Relaxed surfaces of SbSn2O6 (P42/mnm)

Miller indices refer to the conventional cell with roughly a = 4.8 Å, c = 9.7 Å. A slab's termination, or an adsorbate's site, needn't be the most stable one. Unless it was free, the lattice is the bulk crystal's, which may come from another functional.

A (110) slab (48 O, 8 Sb and 16 Sn atoms), relaxed in r2SCAN+rVV10 with the first 30 atoms held:
72
Lattice="6.7878 0 0 0 9.764 0 0 0 27.0965" pbc="T T F"
Sb 0 0 11.851
O 1.317 1.637 11.851
Sn 3.394 1.626 11.851
O 5.47 1.637 11.851
Sn 0 3.256 11.851
O 1.314 4.882 11.851
Sb 3.394 4.882 11.851
O 5.474 4.882 11.851
Sn 0 6.508 11.851
O 1.317 8.127 11.851
Sn 3.394 8.138 11.851
O 5.47 8.127 11.851
O 3.394 0 13.165
O 3.394 3.245 13.169
O 3.394 6.519 13.169
O 0 0 13.931
O 0 3.245 13.928
O 0 6.519 13.928
Sb 3.394 0 15.245
Sn 0 1.626 15.245
O 2.076 1.637 15.245
O 4.711 1.637 15.245
Sn 3.394 3.256 15.245
Sb 0 4.882 15.245
O 2.08 4.882 15.245
O 4.708 4.882 15.245
Sn 3.394 6.508 15.245
Sn 0 8.138 15.245
O 2.076 8.127 15.245
O 4.711 8.127 15.245
O 0 3.338 7.229
O 0 6.426 7.229
O 0 0 7.288
Sb 3.394 0 8.329
Sn 0 1.66 8.395
Sb 0 4.882 8.385
O 2.097 4.882 8.41
O 4.691 4.882 8.41
Sn 0 8.104 8.395
O 2.068 1.743 8.567
O 4.72 1.743 8.567
Sn 3.394 3.263 8.588
Sn 3.394 6.501 8.588
O 2.068 8.021 8.567
O 4.72 8.021 8.567
O 0 3.35 9.806
O 0 6.414 9.806
O 0 0 9.879
O 3.394 0 10.474
O 3.394 3.314 10.612
O 3.394 6.45 10.612
O 0 3.314 16.484
O 0 6.45 16.484
O 0 0 16.623
O 3.394 0 17.217
O 3.394 3.35 17.29
O 3.394 6.414 17.29
O 1.326 1.743 18.529
O 5.462 1.743 18.529
Sn 0 3.263 18.509
Sn 0 6.501 18.509
O 1.326 8.021 18.529
O 5.462 8.021 18.529
Sn 3.394 1.66 18.702
O 1.297 4.882 18.686
Sb 3.394 4.882 18.711
O 5.491 4.882 18.686
Sn 3.394 8.104 18.702
Sb 0 0 18.768
O 3.394 0 19.808
O 3.394 3.338 19.868
O 3.394 6.426 19.868

A (210) slab (60 O, 10 Sb and 20 Sn atoms), relaxed in r2SCAN+rVV10 with the first 36 atoms held:
90
Lattice="9.764 0 0 0 10.7324 0 0 0 25.6056" pbc="T T F"
O 1.637 7.336 11.193
O 4.882 7.34 11.194
O 8.127 7.336 11.193
O 0 1.489 11.436
O 3.245 1.49 11.433
O 6.519 1.49 11.433
Sb 0 8.586 11.61
Sn 3.256 8.586 11.61
Sn 6.508 8.586 11.61
O 3.245 4.95 11.786
O 6.519 4.95 11.786
O 0 4.951 11.783
O 1.637 9.836 12.026
O 4.882 9.832 12.025
O 8.127 9.836 12.026
Sn 1.626 1.073 12.683
Sb 4.882 1.073 12.683
Sn 8.138 1.073 12.683
O 1.637 3.043 13.339
O 4.882 3.047 13.341
O 8.127 3.043 13.339
O 0 7.928 13.583
O 3.245 7.929 13.579
O 6.519 7.929 13.579
Sb 0 4.293 13.756
Sn 3.256 4.293 13.756
Sn 6.508 4.293 13.756
O 0 0.658 13.929
O 3.245 0.657 13.933
O 6.519 0.657 13.933
O 1.637 5.543 14.173
O 4.882 5.539 14.171
O 8.127 5.543 14.173
Sn 1.626 7.513 14.829
Sb 4.882 7.513 14.829
Sn 8.138 7.513 14.829
O 3.288 9.585 7.177
O 6.476 9.585 7.177
O 0 9.783 7.34
Sb 4.882 8.714 8.053
Sn 1.71 9.742 8.401
Sn 8.054 9.742 8.401
O 4.882 1.209 8.745
O 1.785 0.95 8.967
O 7.979 0.95 8.967
O 0 5.694 9.324
Sb 0 2.224 9.385
O 3.358 5.828 9.378
O 6.406 5.828 9.378
Sn 3.322 2.149 9.537
Sn 6.442 2.149 9.537
O 3.215 9.183 9.697
O 6.549 9.183 9.697
O 0 9.259 9.785
O 1.783 3.402 9.853
O 7.981 3.402 9.853
O 4.882 3.485 9.963
Sn 1.652 5.397 10.413
Sn 8.112 5.397 10.413
Sb 4.882 5.43 10.517
O 1.768 9.448 15.441
O 7.996 9.448 15.441
O 0 3.666 15.59
O 4.882 9.416 15.552
O 3.351 3.56 15.656
O 6.413 3.56 15.656
Sn 3.251 0.024 15.828
Sn 6.513 0.024 15.828
O 3.342 7.065 15.96
O 6.422 7.065 15.96
Sb 0 0.03 16.062
O 0 7.1 16.069
O 1.72 1.271 16.231
O 8.044 1.271 16.231
O 4.882 1.133 16.374
Sb 4.882 3.196 17.025
Sn 1.679 3.215 17.052
Sn 8.085 3.215 17.052
O 4.882 5.115 17.552
O 1.797 5.159 17.575
O 7.967 5.159 17.575
Sn 3.271 6.486 17.933
Sn 6.493 6.486 17.933
O 0 2.725 18.005
O 3.357 2.717 18.096
O 6.407 2.717 18.096
Sb 0 6.619 18.2
O 1.742 7.72 18.254
O 8.022 7.72 18.254
O 4.882 7.435 18.626
